Relaxed structures: CuGa2AsSe2

In CuGa2AsSe2, a fraction x of the Se atoms was replaced by S. Every composition used one cell of 12 atoms with 4 of these sites, and the atoms and the lattice relaxed.

CuGa2AsSe2 (I-4m2), relaxed in LDA+U (VASP):
{"group": "I-4m2", "cell": {"a": 3.915, "c": 16.668}, "sites": [["As", "2d", 0, 0.5, 0.75], ["Cu", "2a", 0, 0, 0], ["Ga", "4e", 0, 0, 0.3345], ["Se", "4f", 0, 0.5, 0.0789]]}

CuGa2AsSe2 (I-4m2), relaxed in r2SCAN+D3(BJ) (our DFT code):
{"group": "I-4m2", "cell": {"a": 3.942, "c": 16.834}, "sites": [["As", "2c", 0, 0.5, 0.25], ["Cu", "2a", 0, 0, 0], ["Ga", "4e", 0, 0, 0.3339], ["Se", "4f", 0, 0.5, 0.5801]]}

CuGa2AsSe2 (I-4m2), relaxed in HISS (our DFT code):
{"group": "I-4m2", "cell": {"a": 3.945, "c": 16.99}, "sites": [["As", "2c", 0, 0.5, 0.25], ["Cu", "2a", 0, 0, 0], ["Ga", "4e", 0, 0, 0.333], ["Se", "4f", 0, 0.5, 0.583]]}

Cu2Ga4As2Se3S (C2), relaxed in PBEsol (our DFT code):
{"group": "C2", "cell": {"a": 5.549, "b": 16.629, "c": 5.549, "beta": 90.25}, "sites": [["As", "2a", 0, 0.4974, 0], ["As", "2b", 0, 0.9987, 0.5], ["Cu", "4c", 0.2366, 0.2545, 0.2654], ["Ga", "4c", 0.2455, 0.4125, 0.7441], ["Ga", "4c", 0.2497, 0.0843, 0.7534], ["S", "2b", 0, 0.3304, 0.5], ["Se", "2a", 0, 0.1731, 0], ["Se", "2a", 0, 0.826, 0], ["Se", "2b", 0, 0.6717, 0.5]]}

Cu2Ga4As2Se3S (C2), relaxed in r2SCAN+D3(BJ) (our DFT code):
{"group": "C2", "cell": {"a": 5.531, "b": 16.661, "c": 5.531, "beta": 90.25}, "sites": [["As", "2a", 0, 0.4986, 0], ["As", "2b", 0, 0.9975, 0.5], ["Cu", "4c", 0.2362, 0.7545, 0.7658], ["Ga", "4c", 0.2458, 0.9132, 0.2445], ["Ga", "4c", 0.2498, 0.5837, 0.2532], ["S", "2a", 0, 0.8322, 0], ["Se", "2a", 0, 0.1701, 0], ["Se", "2b", 0, 0.3275, 0.5], ["Se", "2b", 0, 0.6714, 0.5]]}

CuGa2AsSeS (C2221), relaxed in PBEsol (our DFT code):
{"group": "C222_1", "cell": {"a": 5.509, "b": 16.452, "c": 5.502}, "sites": [["As", "4b", 0, 0.2488, 0.25], ["Cu", "4a", 0.2231, 0, 0.5], ["Ga", "8c", 0.2449, 0.1627, 0.9907], ["S", "4b", 0, 0.0787, 0.75], ["Se", "4b", 0, 0.424, 0.75]]}

CuGa2AsSeS (C2221), relaxed in LDA+U (VASP):
{"group": "C222_1", "cell": {"a": 5.453, "b": 16.316, "c": 5.448}, "sites": [["As", "4b", 0, 0.2487, 0.25], ["Cu", "4a", 0.2243, 0, 0.5], ["Ga", "8c", 0.2451, 0.1626, 0.9906], ["S", "4b", 0, 0.0792, 0.75], ["Se", "4b", 0, 0.4239, 0.75]]}

CuGa2AsSeS (C2221), relaxed in r2SCAN+D3(BJ) (our DFT code):
{"group": "C222_1", "cell": {"a": 5.492, "b": 16.485, "c": 5.486}, "sites": [["As", "4b", 0, 0.2489, 0.25], ["Cu", "4a", 0.2222, 0, 0.5], ["Ga", "8c", 0.2453, 0.1634, 0.9914], ["S", "4b", 0, 0.0806, 0.75], ["Se", "4b", 0, 0.4226, 0.75]]}

CuGa2AsSeS (C2221), relaxed in HISS (our DFT code):
{"group": "C222_1", "cell": {"a": 5.499, "b": 16.643, "c": 5.494}, "sites": [["As", "4b", 0, 0.249, 0.25], ["Cu", "4a", 0.2243, 0, 0.5], ["Ga", "8c", 0.2452, 0.1643, 0.9916], ["S", "4b", 0, 0.0838, 0.75], ["Se", "4b", 0, 0.4197, 0.75]]}

Cu2Ga4As2SeS3 (C2), relaxed in PBEsol (our DFT code):
{"group": "C2", "cell": {"a": 5.46, "b": 16.292, "c": 5.46, "beta": 90.17}, "sites": [["As", "2a", 0, 0.4975, 0], ["As", "2b", 0, 0.9986, 0.5], ["Cu", "4c", 0.2366, 0.2545, 0.2346], ["Ga", "4c", 0.2451, 0.0871, 0.7561], ["Ga", "4c", 0.2494, 0.4096, 0.7468], ["S", "2a", 0, 0.1716, 0], ["S", "2a", 0, 0.8279, 0], ["S", "2b", 0, 0.3265, 0.5], ["Se", "2b", 0, 0.6755, 0.5]]}

Cu2Ga4As2SeS3 (C2), relaxed in r2SCAN+D3(BJ) (our DFT code):
{"group": "C2", "cell": {"a": 5.446, "b": 16.319, "c": 5.447, "beta": 90.21}, "sites": [["As", "2a", 0, 0.4975, 0], ["As", "2b", 0, 0.9985, 0.5], ["Cu", "4c", 0.2362, 0.2545, 0.2342], ["Ga", "4c", 0.2454, 0.0865, 0.7557], ["Ga", "4c", 0.2495, 0.4103, 0.747], ["S", "2a", 0, 0.1697, 0], ["S", "2a", 0, 0.8295, 0], ["S", "2b", 0, 0.3282, 0.5], ["Se", "2b", 0, 0.674, 0.5]]}

CuGa2AsS2 (started in I-4m2), relaxed in LDA+U (VASP):
{"group": "F222", "cell": {"a": 5.366, "b": 5.368, "c": 15.989}, "sites": [["As", "4d", 0.25, 0.25, 0.75], ["Cu", "4a", 0, 0, 0], ["Ga", "8g", 0, 0, 0.3402], ["S", "8h", 0.25, 0.25, 0.0767]]}

CuGa2AsS2 (I-4m2), relaxed in r2SCAN+D3(BJ) (our DFT code):
{"group": "I-4m2", "cell": {"a": 3.823, "c": 16.146}, "sites": [["As", "2c", 0, 0.5, 0.25], ["Cu", "2a", 0, 0, 0], ["Ga", "4e", 0, 0, 0.3395], ["S", "4f", 0, 0.5, 0.578]]}

CuGa2AsS2 (I-4m2), relaxed in HISS (our DFT code):
{"group": "I-4m2", "cell": {"a": 3.83, "c": 16.307}, "sites": [["As", "2c", 0, 0.5, 0.25], ["Cu", "2a", 0, 0, 0], ["Ga", "4e", 0, 0, 0.3384], ["S", "4f", 0, 0.5, 0.5813]]}
